Relaxed structures: P-3m1 CaZn2P2(0001) on Pmc21 ScAlN2(010) [wurtzite (10-10)]

5 cells of CaZn2P2(0001) on 4 of ScAlN2(010), with [1-100] along [100]; the film is strained by −1.4% and −4.2% in the plane and +1.7% along its normal. The learned potential PET-MAD placed the film on the substrate, for up to three pairs of terminations. DFT then relaxed up to 6 Å on each side of the interface, with the rest of the substrate held and the rest of the film rigid, and the same atoms of each slab alone.

The interface (32 Al, 20 Ca, 64 N, 40 P, 32 Sc and 40 Zn atoms), relaxed in r2SCAN+rVV10:
228
Lattice="-6.6435 0 0 -3.3217 -9.8678 0 0 0 64" pbc="T T F"
N -6.65 -7.006 7.482
N -3.328 -7.006 7.482
Sc -6.649 -4.965 7.457
Sc -3.327 -4.965 7.457
N -6.65 -2.072 7.482
N -3.328 -2.072 7.482
Sc -6.649 -0.031 7.457
Sc -3.327 -0.031 7.457
Al -8.311 -7.435 8.319
Al -4.989 -7.435 8.319
Al -4.989 -2.501 8.319
Al -1.668 -2.501 8.319
N -8.311 -9.357 8.464
N -4.989 -9.357 8.464
N -4.989 -4.423 8.464
N -1.667 -4.423 8.464
N -8.31 -6.898 10.133
N -4.988 -6.898 10.133
N -4.988 -1.964 10.133
N -1.666 -1.964 10.133
Al -8.309 -5.023 10.253
Al -4.988 -5.023 10.253
Al -4.988 -0.09 10.253
Al -1.666 -0.09 10.253
N -6.648 -9.559 11.158
N -3.326 -9.559 11.158
Sc -6.647 -7.395 11.205
Sc -3.325 -7.395 11.205
N -6.648 -4.625 11.158
N -3.326 -4.625 11.158
Sc -6.647 -2.461 11.205
Sc -3.325 -2.461 11.205
Sc -6.644 -9.865 13.275
Sc -3.322 -9.865 13.275
N -6.644 -7.093 13.322
N -3.322 -7.093 13.322
Sc -6.644 -4.931 13.275
Sc -3.322 -4.931 13.275
N -6.644 -2.159 13.322
N -3.322 -2.159 13.322
Al -8.304 -7.493 14.25
Al -4.983 -7.493 14.25
Al -4.983 -2.559 14.25
Al -1.661 -2.559 14.25
N -8.304 -9.371 14.369
N -4.983 -9.371 14.369
N -4.983 -4.437 14.369
N -1.661 -4.437 14.369
N -8.304 -6.904 16.021
N -4.983 -6.904 16.021
N -4.983 -1.97 16.021
N -1.661 -1.97 16.021
Al -8.304 -5.026 16.14
Al -4.983 -5.026 16.14
Al -4.983 -0.092 16.14
Al -1.661 -0.092 16.14
N -6.644 -9.56 17.067
N -3.322 -9.56 17.067
Sc -6.644 -7.398 17.115
Sc -3.322 -7.398 17.115
N -6.644 -4.626 17.067
N -3.322 -4.626 17.067
Sc -6.644 -2.464 17.115
Sc -3.322 -2.464 17.115
Sc -6.644 -9.865 19.19
Sc -3.322 -9.865 19.19
N -6.644 -7.093 19.238
N -3.322 -7.093 19.238
Sc -6.644 -4.931 19.19
Sc -3.322 -4.931 19.19
N -6.644 -2.159 19.238
N -3.322 -2.159 19.238
Al -8.304 -7.493 20.165
Al -4.983 -7.493 20.165
Al -4.983 -2.559 20.165
Al -1.661 -2.559 20.165
N -8.304 -9.371 20.284
N -4.983 -9.371 20.284
N -4.983 -4.437 20.284
N -1.661 -4.437 20.284
N -8.304 -6.904 21.936
N -4.983 -6.904 21.936
N -4.983 -1.97 21.936
N -1.661 -1.97 21.936
Al -8.304 -5.026 22.055
Al -4.983 -5.026 22.055
Al -4.983 -0.092 22.055
Al -1.661 -0.092 22.055
N -6.644 -9.56 22.983
N -3.322 -9.56 22.983
Sc -6.644 -7.398 23.03
Sc -3.322 -7.398 23.03
N -6.644 -4.626 22.983
N -3.322 -4.626 22.983
Sc -6.644 -2.464 23.03
Sc -3.322 -2.464 23.03
Sc -6.654 -9.858 25.091
Sc -3.328 -9.852 25.094
Sc -6.65 -4.945 25.088
Sc -3.337 -4.945 25.088
N -6.652 -2.15 25.142
N -3.342 -2.154 25.142
N -6.655 -7.088 25.159
N -3.332 -7.091 25.168
Al -1.675 -2.57 26.029
Al -8.311 -7.496 26.105
Al -4.998 -7.475 26.112
Al -4.998 -2.562 26.072
N -8.309 -9.377 26.18
N -4.994 -9.351 26.16
N -4.993 -4.445 26.178
N -1.673 -4.448 26.154
N -1.679 -1.954 27.789
N -8.298 -6.938 27.901
N -5.028 -6.912 27.927
Al -8.306 -5.042 27.919
N -5.017 -1.976 27.865
Al -1.658 -0.052 27.917
Al -5.005 -5.008 27.956
Al -5.002 -0.08 27.953
N -6.642 -9.61 28.833
N -3.329 -9.469 28.777
N -3.319 -4.562 28.797
N -6.67 -4.531 28.764
Sc -6.72 -2.44 28.893
Sc -3.309 -2.415 28.907
Sc -3.33 -7.261 29.048
Sc -6.656 -7.507 29.085
Zn -6.759 -5.023 30.635
Zn -3.438 -9.51 30.703
Zn -3.022 -4.577 30.788
Zn -2.994 -0.117 30.805
P -1.79 -2.318 31.321
P -8.4 -6.456 31.417
P -5.093 -8.096 31.516
Zn -6.136 -2.344 31.697
P -5.043 -4.297 31.971
P -5.026 -0.408 31.963
Ca -7.256 -8.2 33.458
Ca -3.924 -6.353 33.459
Ca -7.342 -4.432 33.587
Ca -3.863 -2.348 33.61
Ca -0.704 -0.257 33.59
P -6.203 -2.345 35.344
P -2.859 -8.258 35.364
P -6.181 -6.299 35.364
P -2.875 -4.334 35.37
P -2.878 -0.357 35.372
Zn -5.108 -8.265 36.097
Zn -8.43 -6.292 36.097
Zn -5.108 -4.318 36.097
Zn -1.786 -2.345 36.097
Zn -5.108 -0.371 36.097
Zn -2.851 -8.266 37.886
Zn -6.173 -6.292 37.886
Zn -2.851 -4.319 37.886
Zn -6.173 -2.345 37.886
Zn -2.851 -0.371 37.886
P -5.084 -8.266 38.63
P -8.406 -6.292 38.63
P -5.084 -4.319 38.63
P -1.762 -2.345 38.63
P -5.084 -0.371 38.63
Ca -7.302 -8.265 40.444
Ca -3.98 -6.292 40.444
Ca -7.302 -4.318 40.444
Ca -3.98 -2.345 40.444
Ca -0.658 -0.371 40.444
P -2.875 -8.264 42.261
P -6.196 -6.291 42.261
P -2.875 -4.317 42.261
P -6.196 -2.344 42.261
P -2.875 -0.37 42.261
Zn -5.108 -8.265 43.003
Zn -8.43 -6.292 43.003
Zn -5.108 -4.318 43.003
Zn -1.786 -2.345 43.003
Zn -5.108 -0.371 43.003
Zn -2.851 -8.266 44.792
Zn -6.173 -6.292 44.792
Zn -2.851 -4.319 44.792
Zn -6.173 -2.345 44.792
Zn -2.851 -0.371 44.792
P -5.084 -8.266 45.536
P -8.406 -6.292 45.536
P -5.084 -4.319 45.536
P -1.762 -2.345 45.536
P -5.084 -0.371 45.536
Ca -7.302 -8.265 47.35
Ca -3.98 -6.292 47.35
Ca -7.302 -4.318 47.35
Ca -3.98 -2.345 47.35
Ca -0.658 -0.371 47.35
P -2.875 -8.264 49.168
P -6.196 -6.291 49.168
P -2.875 -4.317 49.168
P -6.196 -2.344 49.168
P -2.875 -0.37 49.168
Zn -5.108 -8.265 49.909
Zn -8.43 -6.292 49.909
Zn -5.108 -4.318 49.909
Zn -1.786 -2.345 49.909
Zn -5.108 -0.371 49.909
Zn -2.851 -8.266 51.699
Zn -6.173 -6.292 51.699
Zn -2.851 -4.319 51.699
Zn -6.173 -2.345 51.699
Zn -2.851 -0.371 51.699
P -5.089 -8.267 52.434
P -8.411 -6.293 52.434
P -5.089 -4.32 52.434
P -1.767 -2.346 52.434
P -5.089 -0.372 52.434
Ca -7.318 -8.267 54.232
Ca -3.996 -6.293 54.232
Ca -7.318 -4.32 54.232
Ca -3.996 -2.346 54.232
Ca -0.674 -0.373 54.232
P -2.889 -8.267 56.169
P -6.21 -6.293 56.169
P -2.889 -4.32 56.169
P -6.21 -2.346 56.169
P -2.889 -0.372 56.169
Zn -5.126 -8.267 56.566
Zn -8.448 -6.293 56.566
Zn -5.126 -4.319 56.566
Zn -1.805 -2.346 56.566
Zn -5.126 -0.372 56.566

The strained slab of P-3m1 CaZn2P2(0001) alone (20 Ca, 40 P and 40 Zn atoms), relaxed in r2SCAN+rVV10:
100
Lattice="-6.6435 0 0 -3.3217 -9.8678 0 0 0 38.4" pbc="T T F"
Zn -2.862 -8.262 6.527
Zn -6.184 -6.289 6.527
Zn -2.862 -4.315 6.527
Zn -6.184 -2.341 6.527
Zn -2.862 -0.368 6.527
P -5.098 -8.261 6.931
P -8.42 -6.288 6.931
P -5.098 -4.314 6.931
P -1.776 -2.341 6.931
P -5.098 -0.367 6.931
Ca -7.309 -8.262 8.851
Ca -3.987 -6.288 8.851
Ca -7.309 -4.314 8.851
Ca -3.987 -2.341 8.851
Ca -0.666 -0.367 8.851
P -2.893 -8.262 10.661
P -6.215 -6.288 10.661
P -2.893 -4.315 10.661
P -6.215 -2.341 10.661
P -2.893 -0.367 10.661
Zn -5.129 -8.261 11.398
Zn -8.451 -6.288 11.398
Zn -5.129 -4.314 11.398
Zn -1.807 -2.341 11.398
Zn -5.129 -0.367 11.398
Zn -2.872 -8.261 13.188
Zn -6.194 -6.288 13.188
Zn -2.872 -4.314 13.188
Zn -6.194 -2.341 13.188
Zn -2.872 -0.367 13.188
P -5.105 -8.261 13.931
P -8.427 -6.288 13.931
P -5.105 -4.314 13.931
P -1.784 -2.341 13.931
P -5.105 -0.367 13.931
Ca -7.323 -8.261 15.746
Ca -4.001 -6.288 15.746
Ca -7.323 -4.314 15.746
Ca -4.001 -2.341 15.746
Ca -0.679 -0.367 15.746
P -2.896 -8.26 17.563
P -6.218 -6.287 17.563
P -2.896 -4.313 17.563
P -6.218 -2.34 17.563
P -2.896 -0.366 17.563
Zn -5.129 -8.261 18.304
Zn -8.451 -6.288 18.304
Zn -5.129 -4.314 18.304
Zn -1.807 -2.341 18.304
Zn -5.129 -0.367 18.304
Zn -2.872 -8.261 20.094
Zn -6.194 -6.288 20.094
Zn -2.872 -4.314 20.094
Zn -6.194 -2.341 20.094
Zn -2.872 -0.367 20.094
P -5.105 -8.261 20.837
P -8.427 -6.288 20.837
P -5.105 -4.314 20.837
P -1.784 -2.341 20.837
P -5.105 -0.367 20.837
Ca -7.323 -8.261 22.652
Ca -4.001 -6.288 22.652
Ca -7.323 -4.314 22.652
Ca -4.001 -2.341 22.652
Ca -0.679 -0.367 22.652
P -2.896 -8.26 24.469
P -6.218 -6.287 24.469
P -2.896 -4.313 24.469
P -6.218 -2.34 24.469
P -2.896 -0.366 24.469
Zn -5.129 -8.261 25.211
Zn -8.451 -6.288 25.211
Zn -5.129 -4.314 25.211
Zn -1.807 -2.341 25.211
Zn -5.129 -0.367 25.211
Zn -2.872 -8.261 27
Zn -6.194 -6.288 27
Zn -2.872 -4.314 27
Zn -6.194 -2.341 27
Zn -2.872 -0.367 27
P -5.11 -8.262 27.736
P -8.432 -6.289 27.736
P -5.11 -4.315 27.736
P -1.788 -2.342 27.736
P -5.11 -0.368 27.736
Ca -7.339 -8.263 29.533
Ca -4.017 -6.289 29.533
Ca -7.339 -4.316 29.533
Ca -4.017 -2.342 29.533
Ca -0.695 -0.369 29.533
P -2.91 -8.262 31.471
P -6.231 -6.289 31.471
P -2.91 -4.315 31.471
P -6.231 -2.342 31.471
P -2.91 -0.368 31.471
Zn -5.147 -8.262 31.868
Zn -8.469 -6.289 31.868
Zn -5.147 -4.315 31.868
Zn -1.826 -2.341 31.868
Zn -5.148 -0.368 31.868
